Relaxed structures: amorphous In66Si18Ga16 oxide

A learned potential made each cell by melting and quenching, and DFT then relaxed it at 0 K.

A cell of the glass, with its volume free (Ga6In26O62Si7), relaxed in r2SCAN+rVV10:
101
Lattice="11.0613 0 0 0 11.0613 0 0 0 11.0613" pbc="T T T"
O 9.523 0.145 0.239
Ga 5.675 0.875 0.184
Si 9.654 7.594 0.469
O 6.939 10.732 0.547
O 10.158 3.514 0.8
O 8.32 8.416 0.833
In 8.838 1.965 0.878
O 2.412 7.822 0.899
O 1.083 0.888 1.069
O 2.325 4.423 1.293
In 3.97 3.096 1.664
In 1.149 6.164 1.688
O 4.926 1.227 1.802
O 10.185 6.774 1.791
In 8.558 10.257 1.881
In 0.76 2.96 2.03
O 4.694 8.042 2.001
Si 3.097 8.224 2.363
O 8.072 1.268 2.692
O 2.515 2.236 2.921
O 2.742 9.697 2.924
O 10.271 9.794 2.985
In 0.858 11.058 2.951
O 5.507 3.51 3.148
O 0.523 4.906 3.281
O 2.348 7.079 3.282
O 10.771 1.807 3.411
In 6.097 1.449 3.493
In 6.21 7.827 3.528
O 7.596 9.428 3.54
In 9.817 5.998 3.816
O 5.047 6.096 3.857
O 7.779 6.513 4.038
Si 5.018 4.579 4.267
Ga 9.211 9.313 4.573
In 9.212 1.604 4.697
O 3.481 4.155 4.701
In 2.016 5.6 4.739
O 1.711 0.221 4.883
In 3.479 10.131 4.891
In 2.636 2.152 4.969
O 9.081 4.223 4.964
O 10.14 7.768 4.985
O 5.034 8.807 5.018
O 4.501 1.036 5.073
O 7.201 1.503 5.232
O 9.952 10.776 5.554
O 5.808 4.348 5.718
In 7.596 5.504 5.819
O 0.334 5.777 5.874
O 2.078 8.879 6.027
O 1.221 2.991 6.175
O 7.852 9.003 6.187
O 3.26 6.378 6.367
In 10.46 4.053 6.548
Ga 10.567 7.235 6.747
In 0.721 10.523 6.675
In 5.918 1.249 6.766
O 9.438 2.154 6.793
In 5.806 8.608 6.935
Ga 4.634 5.231 7.043
Si 2.615 7.729 7.072
O 9.06 6.099 7.313
O 6.122 6.428 7.31
O 2.463 0.556 7.505
Si 8.634 9.432 7.539
O 10.201 8.952 7.582
O 5.413 10.549 7.609
O 3.909 3.756 7.786
O 1.215 7.321 7.841
O 3.831 8.383 7.919
O 8.455 10.996 7.957
Si 9.453 1.215 8.102
In 1.497 2.359 8.139
O 6.281 2.594 8.38
O 10.961 0.705 8.491
O 11.014 3.798 8.508
O 7.704 8.61 8.64
In 3.667 10.435 8.891
In 7.635 6.405 8.965
O 8.815 2.045 9.344
Ga 4.308 2.92 9.391
Si 7.417 2.894 9.487
O 7.978 4.401 9.484
O 1.785 9.728 9.563
O 3.183 6.323 9.716
O 4.496 1.132 9.874
O 2.374 2.983 9.855
In 1.403 7.686 9.905
In 10.153 4.645 10.12
O 9.305 6.56 10.309
O 4.767 9.407 10.377
Ga 2.581 4.73 10.482
O 6.343 7.003 10.452
In 6.837 9.065 10.489
In 0.338 10.737 10.63
O 0.847 5.724 10.654
O 4.508 4.018 10.882
In 4.416 7.422 10.921
O 6.94 2.4 10.981
O 10.841 8.574 10.98

A cell of the glass, with its volume free (Ga6In26O62Si7), relaxed in r2SCAN+rVV10:
101
Lattice="10.9575 0 0 0 10.9575 0 0 0 10.9575" pbc="T T T"
In 10.423 0.483 0.033
O 1.803 6.313 0.091
In 2.284 1.971 0.328
Ga 3.068 5.001 0.423
In 5.966 6.533 0.427
In 2.684 9.519 0.352
Si 10.028 3.64 0.451
O 10.273 7.261 0.554
O 6.646 0.244 0.915
O 1.33 0.202 1.084
O 0.437 3.025 1.14
Si 0.823 7.062 1.139
O 7.387 7.858 1.16
Ga 4.828 0.321 1.563
O 9.364 4.494 1.729
O 1.438 8.464 1.656
O 4.248 9.478 1.759
O 3.703 1.781 1.909
O 9.629 0.309 2.028
In 8.839 6.671 2.025
O 2.747 4.378 2.074
O 5.141 6.247 2.406
O 0.481 6.324 2.566
In 7.746 0.305 2.876
In 0.847 4.322 2.918
In 0.532 0.583 2.956
O 5.648 0.342 3.322
O 7.458 5.516 3.327
O 9.496 8.109 3.364
In 4.665 8.202 3.442
In 3.507 3.062 3.517
Si 5.834 5.406 3.628
O 1.176 2.343 3.765
O 5.462 3.82 3.824
In 8.643 3.849 3.784
In 1.055 8.071 3.877
O 6.77 8.406 3.894
O 7.763 2.043 3.987
O 2.923 7.178 3.983
O 0.598 10.04 4.307
Si 8.288 8.477 4.398
O 10.455 4.497 4.571
Si 4.768 0.103 4.677
O 3.7 1.373 4.818
O 4.067 9.664 4.789
O 2.272 4.254 4.913
O 8.468 10.084 4.856
O 5.348 6.129 5.034
In 6.441 2.575 5.617
Ga 0.752 3.101 5.566
O 8.564 7.377 5.619
O 10.26 1.784 5.759
O 7.863 4.133 5.837
In 2.959 6.092 5.799
O 0.799 7.24 5.807
O 5.789 0.518 5.883
In 10.34 10.67 5.868
In 10.161 6.041 6.308
In 6.79 6.623 6.444
Ga 3.497 1.969 6.57
O 4.833 3.156 6.815
O 1.726 2.197 6.921
In 7.128 10.345 7.003
In 9.113 2.921 7.076
O 10.843 4.155 7.125
O 3.305 7.706 7.07
O 6.22 8.481 7.092
O 0.972 10.254 7.151
O 7.712 1.41 7.454
O 9.173 9.885 7.459
O 2.858 5.035 7.713
In 1.453 8.325 7.811
O 3.476 0.66 7.918
O 8.553 5.991 7.867
Ga 1.575 0.697 8.136
O 6.079 5.435 8.122
O 0.248 6.686 8.363
In 4.59 8.571 8.407
In 4.467 4.139 8.718
O 8.037 3.603 8.771
In 1.131 4.684 8.796
Si 7.519 5.114 8.81
O 6.016 10.462 8.94
Si 9.346 9.677 9.057
Ga 4.705 0.754 9.264
O 2.72 9.139 9.308
O 8.395 8.425 9.463
O 0.866 1.424 9.64
O 5.497 2.384 9.58
In 7.494 1.767 9.657
In 9.598 6.698 9.681
O 10.814 9.618 9.686
O 8.61 10.917 9.896
O 2.593 3.675 10.074
O 10.423 4.644 10.175
O 7.676 5.688 10.323
O 5.289 8.149 10.295
O 4.695 5.154 10.61
O 3.79 0.375 10.79
In 6.898 9.413 10.751
O 9.142 2.348 10.948

A cell of the glass, with its volume free (Ga7In25O62Si7), relaxed in r2SCAN+rVV10:
101
Lattice="11.0169 0 0 0 11.0169 0 0 0 11.0169" pbc="T T T"
O 7.421 0.68 0.031
O 2.431 9.755 0.199
O 8.714 3.516 0.364
In 6.971 4.657 0.378
O 0.391 6.014 0.51
In 0.494 10.33 0.652
O 4.666 0.109 0.834
O 3.276 6.943 0.755
In 8.368 9.494 1.022
O 0.06 2.534 1.054
O 5.459 3.442 1.077
Ga 1.844 2.226 1.156
O 2.53 3.883 1.447
O 9.135 7.543 1.356
In 6.075 1.497 1.595
O 9.757 10.904 1.569
O 1.74 0.596 1.97
Ga 0.739 6.93 2.191
Si 3.691 7.031 2.348
O 0.62 8.8 2.269
In 3.233 10.256 2.365
O 7.63 4.967 2.47
In 9.849 1.854 2.558
O 7.718 2.177 2.64
O 4.984 6.059 2.61
In 4.176 3.975 2.677
O 4.08 8.514 2.775
O 4.576 1.949 3.118
O 2.343 6.385 3.065
In 8.801 6.672 3.192
O 8.367 9.135 3.226
Si 7.913 3.635 3.431
O 10.786 6.143 3.53
O 5.922 10.919 3.611
In 10.372 9.705 3.783
O 9.449 3.503 3.881
O 10.631 0.702 4.042
Si 4.753 0.839 4.285
O 3.307 0.086 4.403
Ga 7.117 9.765 4.437
O 1.797 3.063 4.642
O 6.732 3.685 4.56
O 4.167 4.521 4.641
In 5.844 5.786 4.575
In 1.169 5.184 4.891
O 7.852 6.184 4.898
O 6.285 8.289 5.05
In 1.212 1.04 5.29
O 0.828 9.763 5.351
O 9.85 8.129 5.74
O 8.073 10.707 5.68
O 5.132 1.425 5.776
In 3.386 3.154 6.037
O 1.245 7.163 6.234
Si 0.339 8.505 6.279
O 10.674 4.893 6.394
O 5.183 6.501 6.447
In 6.715 3.061 6.538
Si 5.765 8.042 6.571
In 8.88 6.378 6.691
O 11.009 1.932 6.807
O 2.448 4.852 6.858
O 4.555 9.045 6.854
O 2.605 1.303 7.097
Ga 9.818 3.331 7.069
O 8.245 4.325 7.085
Si 7.928 0.054 7.226
In 4.313 0.007 7.313
O 4.944 3.642 7.421
O 8.013 1.683 7.478
O 7.121 7.81 7.58
O 0.306 9.065 7.847
In 0.867 5.807 7.92
O 6.486 10.665 7.859
In 4.029 5.727 7.987
O 9.062 10.452 8.224
O 9.995 6.476 8.541
In 1.04 1.971 8.646
Si 10.443 9.933 8.882
O 10.021 2.868 8.987
O 2.307 6.697 9.145
O 4.04 10.011 9.247
O 4.739 1.304 9.264
Ga 4.975 3.1 9.281
O 4.959 7.186 9.271
O 1.153 4.16 9.445
Ga 6.724 7.494 9.405
O 0.285 0.133 9.542
O 6.721 3.471 9.568
In 8.261 2.151 9.765
O 4.072 4.568 9.765
In 6.036 10.635 9.905
In 3.33 8.227 10.048
O 7.71 6.228 10.274
O 10.098 9.082 10.27
Ga 3.391 0.304 10.439
O 2.287 1.752 10.393
In 9.712 6.987 10.485
O 6.963 8.93 10.603
In 10.557 4.036 10.768
In 2.436 5.22 10.81

A cell of the glass, with its volume free (Ga6In26O62Si7), relaxed in r2SCAN+rVV10:
101
Lattice="10.8575 0 0 0 10.8575 0 0 0 10.8575" pbc="T T T"
O 9.625 0.7 0.101
O 6.52 0.396 0.183
O 1.711 3.683 0.25
O 3.06 6.158 0.381
In 1.911 10.596 0.434
Ga 9.99 8.098 0.606
O 3.956 0.112 1.007
In 5.229 1.82 1.142
In 1.015 5.61 1.122
O 0.674 9.069 1.051
Ga 6.679 6.21 1.238
In 6.985 9.33 1.219
Si 8.086 3.566 1.424
O 9.528 2.895 1.589
O 1.018 1.264 1.667
O 4.367 8.069 1.748
Si 3.835 6.574 1.79
O 8.973 9.57 1.792
Ga 1.85 2.848 1.917
O 6.749 2.887 2.15
O 10.38 6.892 2.104
In 9.867 0.822 2.171
O 7.93 5.035 2.201
O 5.119 5.601 2.219
O 3.667 2.856 2.322
O 7.453 7.45 2.347
O 0.99 4.257 2.701
O 2.565 6.424 2.831
In 4.146 9.736 2.924
In 0.547 8.627 3.144
O 6.259 9.845 3.091
Ga 8.901 6.507 3.303
O 2.17 9.989 3.3
O 4.463 1 3.826
In 6.195 4.398 3.766
Si 3.677 2.405 3.919
In 8.373 9.625 3.917
O 10.444 10.436 3.857
O 7.673 0.841 3.981
O 9.89 2.165 4.101
O 2.109 2.266 4.36
O 9.478 7.957 4.438
In 0.186 3.835 4.533
O 9.607 5.337 4.572
Ga 2.404 6.325 4.649
O 4.424 3.624 4.719
In 1.333 0.339 4.826
Si 8.43 1.989 4.818
O 1.395 7.842 4.944
O 7.596 3.373 5.007
O 6.898 5.975 5.004
O 4.601 9.069 5.041
In 5.836 0.065 5.08
O 1.672 4.918 5.646
O 3.963 6.367 5.646
In 5.874 7.557 5.812
O 7.264 9.514 5.763
O 8.679 1.347 6.298
In 8.399 5.047 6.299
O 2.737 10.663 6.34
O 5.607 1.561 6.395
In 10.664 7.808 6.373
O 0.502 1.146 6.619
O 10.179 3.478 6.604
In 3.654 4.497 6.611
In 3.175 8.649 6.59
Si 9.999 1.886 7.067
O 9.647 9.442 7.063
Si 8.065 9.272 7.217
O 10.071 6.087 7.396
O 7.661 7.666 7.357
O 1.529 7.98 7.614
In 0.812 4.678 7.72
O 4.916 7.995 7.699
O 2.373 3.137 7.822
In 2.262 1.007 7.924
Si 5.473 2.031 7.895
O 5.02 3.662 7.947
O 7.54 5.125 8.269
O 7.371 10.116 8.399
O 2.69 5.579 8.499
O 9.711 1.762 8.622
O 4.402 1.031 8.678
O 6.837 2.24 8.76
In 6.464 7.321 9.021
In 9.284 5.787 9.42
Ga 6.499 4.049 9.525
O 10.633 4.262 9.493
In 2.219 7.426 9.512
In 8.088 0.781 9.603
In 3.266 3.984 9.743
O 1.565 1.156 9.81
O 2.893 9.377 9.766
In 4.811 10.224 9.936
In 10.785 2.381 10.393
O 6.093 5.809 10.396
O 0.335 6.835 10.375
O 8.532 7.411 10.489
O 5.933 8.618 10.49
O 4.999 3.318 10.572
O 7.958 3.848 10.698

A cell of the glass, with its volume free (Ga6In26O62Si7), relaxed in r2SCAN+rVV10:
101
Lattice="10.9493 0 0 0 10.9493 0 0 0 10.9493" pbc="T T T"
In 9.87 8.749 0.04
In 1.471 0.084 0.082
O 7.878 9.37 0.078
Ga 4.771 4.487 0.24
O 8.254 3.907 0.337
In 1.813 6.239 0.251
In 5.115 7.463 0.346
O 5.536 2.892 0.511
O 5.083 0.341 0.743
O 8.169 1.238 0.867
O 1.354 4.22 0.875
O 8.617 6.371 0.867
O 10.839 10.24 1.122
Si 3.989 10.171 1.208
O 4.05 5.818 1.277
In 6.887 10.52 1.357
In 7.123 2.827 1.808
O 4.91 8.955 1.793
In 10.107 1.164 1.872
O 1.869 7.029 2.15
O 2.84 10.886 2.11
O 9.131 8.367 2.217
Si 1.303 3.705 2.437
Si 8.369 6.928 2.36
O 0.936 2.116 2.591
O 6.81 6.91 2.7
O 8.767 2.679 3.138
O 2.775 3.796 3.114
O 0.252 4.685 3.218
In 3.327 5.794 3.247
In 0.316 6.935 3.445
O 7.107 10.43 3.359
O 5.922 2.956 3.489
O 9.219 6.222 3.59
O 9.564 0.213 3.698
Ga 8.888 9.462 3.698
In 2.555 1.135 3.757
O 10.789 8.815 4.259
O 5.028 5.398 4.375
Ga 8.334 1.349 4.493
In 9.484 4.192 4.485
Si 5.89 4.025 4.667
O 2.072 6.73 4.768
In 6.703 6.784 4.794
O 0.998 0.385 4.864
O 7.932 8.546 4.971
O 7.366 4.667 5.071
In 5.973 10.006 5.134
O 3.822 10.408 5.099
Si 0.305 9.969 5.328
O 3.07 2.098 5.523
O 5.148 8.054 5.54
O 6.871 0.889 5.552
O 9.021 2.464 5.809
In 3.085 8.358 5.837
O 0.042 4.244 5.977
O 5.348 3.458 6.119
O 9.909 10.138 6.273
O 1.39 9.403 6.431
In 1.312 5.741 6.505
Si 3.859 2.969 6.641
O 7.341 6.753 6.849
In 2.817 0.287 6.861
In 8.845 8.264 6.897
In 10.631 2.519 7.1
O 2.951 4.241 7.078
O 10.452 6.835 7.128
O 6.958 9.547 7.346
In 7.286 1.308 7.487
O 2.66 7.009 7.48
In 6.946 4.918 7.716
In 5.545 7.914 7.692
O 1.099 1.15 7.774
O 4.188 1.811 7.781
O 3.748 9.461 7.812
O 5.162 5.895 8.077
In 10.666 10.499 8.216
O 9.25 1.111 8.318
O 7.313 3.112 8.526
Ga 3.398 5.518 8.555
O 10.425 3.644 8.918
In 10.423 5.833 8.948
O 9.159 9.104 8.877
O 1.533 5.221 9.215
Ga 2.728 8.72 9.18
O 6.511 0.543 9.282
O 8.338 5.721 9.284
Ga 7.238 9.719 9.281
O 1.061 9.557 9.452
O 3.769 4.05 9.749
O 5.881 8.445 9.653
In 4.764 1.647 9.911
In 8.965 2.381 9.973
In 1.429 3.166 9.958
O 3.342 7.135 10.005
O 2.702 1.562 10.309
O 10.922 7.04 10.59
Si 7.849 5.395 10.786
O 3.183 9.671 10.841
O 10.865 1.764 10.857
O 6.252 5.655 10.871

A cell of the glass, with its volume free (Ga6In26O62Si7), relaxed in r2SCAN+rVV10:
101
Lattice="10.8735 0 0 0 10.8735 0 0 0 10.8735" pbc="T T T"
O 8.218 1.012 0.121
In 7.892 5.699 0.095
O 5.781 10.447 0.055
O 0.354 10.529 0.151
O 7.036 3.736 0.343
Si 5.537 8.826 0.349
O 10.729 2.379 0.53
Si 0.124 3.986 0.552
O 3.099 10.597 0.627
In 3.126 5.729 0.923
O 1.09 8.111 1.042
O 4.973 2.239 1.149
O 9.707 4.784 1.139
O 8.91 9.534 1.227
O 1.525 4.338 1.343
In 9.816 0.701 1.446
Si 5.906 3.56 1.525
O 5.059 4.984 1.566
Ga 1.567 9.925 1.592
O 5.535 8.289 1.89
O 7.697 6.452 1.964
In 3.382 1.2 2.299
O 1.33 0.709 2.534
In 7.846 8.437 2.695
O 2.959 6.316 2.823
O 6.599 3.329 2.968
In 0.999 7.327 3.044
In 9.192 5.588 3.138
In 5.256 6.547 3.149
O 9.525 1.117 3.402
O 3.486 2.898 3.389
O 1.71 9.194 3.4
In 1.935 4.257 3.492
O 9.72 7.767 3.639
O 4.396 10.73 3.582
O 0.306 5.532 3.662
O 6.921 9.745 4.022
In 8.194 2.375 4.267
O 7.073 7.016 4.371
Si 5.783 10.789 4.435
In 0.494 0.723 4.535
O 6.367 1.39 4.627
O 8.551 4.36 4.64
O 0.857 2.78 4.66
In 5.081 3.059 4.653
O 5.084 5.109 4.666
O 4.283 7.704 4.867
In 3.104 9.377 4.91
O 2.466 4.942 5.474
O 2.316 0.22 5.648
In 9.872 8.204 5.687
In 6.225 8.277 5.826
O 10.335 10.281 5.786
In 7.284 5.373 5.913
O 5.278 10.244 5.945
Ga 3.991 5.972 5.98
Ga 1.251 3.737 6.18
O 1.015 7.854 6.198
O 8.791 1.858 6.26
O 6.373 3.539 6.517
O 4.303 2.095 6.618
O 8.116 8.968 6.63
O 5.738 6.442 6.806
O 10.416 3.913 6.884
O 8.91 6.488 6.968
Ga 2.777 1.021 7.253
Si 9.454 2.741 7.438
O 3.287 7.276 7.379
In 9.05 10.771 7.352
Si 5.119 3.222 7.503
O 1.809 2.641 7.573
Si 1.659 7.266 7.567
O 4.162 4.541 7.664
O 1.213 5.719 7.815
Ga 5.767 10.467 7.799
O 5.91 8.656 8.067
O 7.228 0.506 8.392
O 10.032 1.552 8.419
In 10.08 5.408 8.392
O 1.653 0.019 8.462
O 4.14 0.072 8.507
O 8.537 3.673 8.453
In 7.857 7.773 8.511
In 4.895 6.695 8.781
O 1.288 8.122 8.943
O 5.491 2.644 8.992
In 2.414 4.146 8.955
O 9.053 9.509 9.206
O 6.807 6.034 9.258
In 2.778 9.514 9.55
In 0.816 1.402 9.748
In 7.485 2.352 9.654
O 0.392 4.328 9.848
O 9.422 6.798 9.845
O 3.376 5.706 9.872
O 2.656 2.385 10.152
In 4.41 1.251 10.275
O 4.266 8.221 10.358
In 10.495 8.546 10.46
O 6.999 8.346 10.615
Ga 7.789 10.134 10.575
